Relaxed surfaces of Na3CuGe2Sn2 (Pmmn)

Miller indices refer to the conventional cell with roughly a = 6.3 Å, b = 11.0 Å, c = 6.2 Å. A slab's termination, or an adsorbate's site, needn't be the most stable one. Unless it was free, the lattice is the bulk crystal's, which may come from another functional.

A (110) slab (8 Cu, 16 Ge, 24 Na and 16 Sn atoms), relaxed in r2SCAN:
64
Lattice="12.0342 0 0 0 12.349 0 0 0 25.7237" pbc="T T F"
Na 0.429 0.257 8.138
Na 5.588 6.431 8.138
Na 8.278 4.225 8.831
Na 2.08 4.358 8.837
Na 9.774 10.4 8.831
Na 3.937 10.533 8.837
Ge 9.39 1.079 8.903
Ge 8.661 7.254 8.903
Ge 3.214 1.213 8.954
Ge 2.803 7.387 8.954
Sn 5.121 3.107 9.21
Sn 0.896 9.282 9.21
Sn 11.159 3.112 9.462
Sn 6.893 9.286 9.462
Cu 7.292 1.748 9.973
Cu 10.76 7.923 9.973
Cu 1.287 1.929 10.323
Cu 4.73 8.104 10.323
Sn 5.116 0.588 10.857
Sn 0.901 6.763 10.857
Sn 11.131 0.547 11.062
Sn 6.92 6.721 11.062
Ge 9.224 2.458 11.288
Ge 3.355 2.643 11.318
Ge 8.827 8.632 11.288
Ge 2.662 8.818 11.318
Na 3.857 5.629 11.591
Na 9.952 5.553 11.61
Na 8.1 11.727 11.61
Na 2.16 11.803 11.591
Na 6.606 3.474 12.717
Na 11.445 9.648 12.717
Na 0.589 3.455 13.007
Na 5.428 9.63 13.007
Na 9.874 1.3 14.133
Na 3.934 1.376 14.114
Na 8.178 7.475 14.133
Na 2.083 7.551 14.114
Ge 9.372 4.286 14.406
Ge 3.207 4.471 14.436
Ge 8.679 10.46 14.406
Ge 2.81 10.646 14.436
Sn 0.903 0.208 14.661
Sn 5.114 6.382 14.661
Sn 6.918 0.166 14.866
Sn 11.133 6.341 14.866
Cu 7.304 5 15.401
Cu 10.748 11.174 15.401
Cu 1.274 5.181 15.751
Cu 4.743 11.356 15.751
Sn 5.142 3.817 16.261
Sn 0.876 9.992 16.261
Sn 11.138 3.822 16.514
Sn 6.913 9.996 16.514
Ge 9.232 5.716 16.77
Ge 3.373 5.85 16.82
Ge 8.82 11.891 16.77
Ge 2.644 12.025 16.82
Na 8.097 2.571 16.887
Na 2.261 2.704 16.893
Na 9.954 8.745 16.887
Na 3.757 8.878 16.893
Na 11.605 0.498 17.586
Na 6.446 6.672 17.586

A (110) slab (4 Cu, 8 Ge, 12 Na and 8 Sn atoms), relaxed in r2SCAN with the first 14 atoms held:
32
Lattice="6.0171 0 0 0 12.349 0 0 0 24.4569" pbc="T T F"
Ge 3.265 2.534 10.047
Ge 2.752 8.709 10.047
Na 3.888 5.573 10.328
Na 2.129 11.747 10.328
Na 0.603 3.464 11.595
Na 5.414 9.639 11.595
Na 3.888 1.356 12.862
Na 2.129 7.531 12.862
Ge 3.265 4.395 13.143
Ge 2.752 10.569 13.143
Sn 0.904 0.221 13.544
Sn 5.113 6.396 13.544
Cu 1.255 5.102 14.321
Cu 4.762 11.277 14.321
Na 2.08 4.283 7.531
Na 3.937 10.458 7.531
Ge 3.231 1.087 7.754
Ge 2.787 7.262 7.754
Sn 5.111 3.023 8.072
Sn 0.906 9.198 8.072
Cu 1.229 1.799 8.95
Cu 4.788 7.974 8.95
Sn 5.101 0.506 9.747
Sn 0.916 6.68 9.747
Sn 5.125 3.809 15.155
Sn 0.892 9.984 15.155
Na 2.21 2.685 15.566
Ge 3.279 5.791 15.594
Na 3.807 8.859 15.566
Ge 2.739 11.965 15.594
Na 5.552 0.56 16.448
Na 0.465 6.734 16.448

A (010) slab (2 Cu, 4 Ge, 6 Na and 4 Sn atoms), relaxed in r2SCAN:
16
Lattice="6.0171 0 0 0 6.3603 0 0 0 25.0317" pbc="T T F"
Na 2.047 1.59 7.733
Sn 0.959 4.77 8.308
Cu 4.81 4.77 9.784
Ge 2.786 3.445 9.909
Ge 2.786 6.096 9.909
Na 5.34 1.59 10.253
Sn 0.885 4.77 11.364
Na 2.127 1.59 12.358
Na 3.89 4.77 12.674
Sn 5.132 1.59 13.668
Na 0.677 4.77 14.778
Ge 3.231 0.265 15.123
Ge 3.231 2.916 15.123
Cu 1.208 1.59 15.248
Sn 5.058 1.59 16.724
Na 3.97 4.77 17.299

A (210) slab (8 Cu, 16 Ge, 24 Na and 16 Sn atoms), relaxed in r2SCAN:
64
Lattice="6.0171 0 0 0 22.1051 0 0 0 28.1113" pbc="T T F"
Ge 2.671 15.573 7.538
Na 3.799 18.637 7.972
Sn 0.795 17.353 8.375
Cu 4.644 15.976 8.883
Ge 3.244 21.529 8.96
Sn 0.798 14.489 9.219
Na 5.483 4.556 9.359
Na 2.196 2.369 9.619
Na 3.73 13.413 9.584
Sn 5.121 1.21 9.793
Ge 2.609 16.349 10.222
Cu 1.262 21.901 10.308
Ge 2.661 5.321 10.402
Na 0.485 11.396 10.581
Sn 5.118 20.472 10.691
Na 3.792 8.439 11.084
Na 2.109 19.224 11.064
Sn 0.832 7.175 11.239
Ge 3.28 0.199 11.624
Na 5.449 16.837 11.645
Cu 4.693 5.756 11.805
Ge 3.277 11.361 11.863
Sn 0.86 4.316 12.291
Na 2.082 14.458 12.508
Na 3.868 3.014 12.593
Sn 5.077 13.194 12.913
Ge 2.686 6.189 13.034
Na 0.586 0.623 13.21
Cu 1.239 11.724 13.301
Ge 2.79 17.383 13.542
Sn 5.089 10.255 13.656
Na 3.935 20.399 13.959
Na 2.082 9.027 14.152
Sn 0.928 19.17 14.455
Ge 3.227 12.042 14.57
Cu 4.778 17.702 14.811
Na 5.431 6.697 14.901
Ge 3.331 1.132 15.078
Sn 0.94 16.231 15.198
Na 2.149 4.307 15.519
Na 3.935 14.968 15.604
Sn 5.157 3.004 15.82
Ge 2.74 18.065 16.248
Cu 1.324 1.565 16.306
Ge 2.737 7.122 16.487
Na 0.568 12.588 16.467
Sn 5.185 0.145 16.873
Na 3.908 10.202 17.047
Na 2.225 20.986 17.027
Sn 0.899 8.953 17.42
Na 5.532 18.029 17.53
Ge 3.356 2 17.709
Cu 4.755 7.524 17.803
Ge 3.408 13.077 17.89
Sn 0.896 6.111 18.318
Na 3.821 4.951 18.493
Na 2.287 16.012 18.527
Na 0.534 2.764 18.753
Sn 5.219 14.937 18.893
Ge 2.773 7.897 19.152
Cu 1.373 13.449 19.228
Sn 5.223 12.072 19.736
Na 2.218 10.788 20.139
Ge 3.346 13.852 20.573

A (100) slab (4 Cu, 8 Ge, 12 Na and 8 Sn atoms), relaxed in r2SCAN:
32
Lattice="6.0171 0 0 0 10.5851 0 0 0 27.1082" pbc="T T F"
Ge 3.483 7.939 7.508
Sn 5.353 6.444 8.823
Sn 5.353 9.434 8.823
Na 2.405 0.037 8.855
Na 2.405 5.255 8.855
Cu 1.508 7.939 8.906
Na 5.66 2.646 9.24
Ge 3.543 7.939 10.311
Ge 2.829 2.646 10.479
Na 0.682 7.939 11.794
Sn 1.017 1.127 11.932
Sn 1.017 4.165 11.932
Cu 4.86 2.646 11.97
Na 4.007 5.49 12.031
Na 4.007 10.387 12.031
Ge 2.864 2.646 13.259
Ge 3.153 7.939 13.849
Na 2.01 0.198 15.077
Na 2.01 5.095 15.077
Cu 1.157 7.939 15.139
Sn 5.001 6.42 15.176
Sn 5.001 9.458 15.176
Na 5.335 2.646 15.314
Ge 3.188 7.939 16.629
Ge 2.474 2.646 16.797
Na 0.357 7.939 17.868
Cu 4.509 2.646 18.202
Sn 0.664 1.152 18.285
Sn 0.664 4.141 18.285
Na 3.612 5.33 18.254
Na 3.612 10.548 18.254
Ge 2.534 2.646 19.6
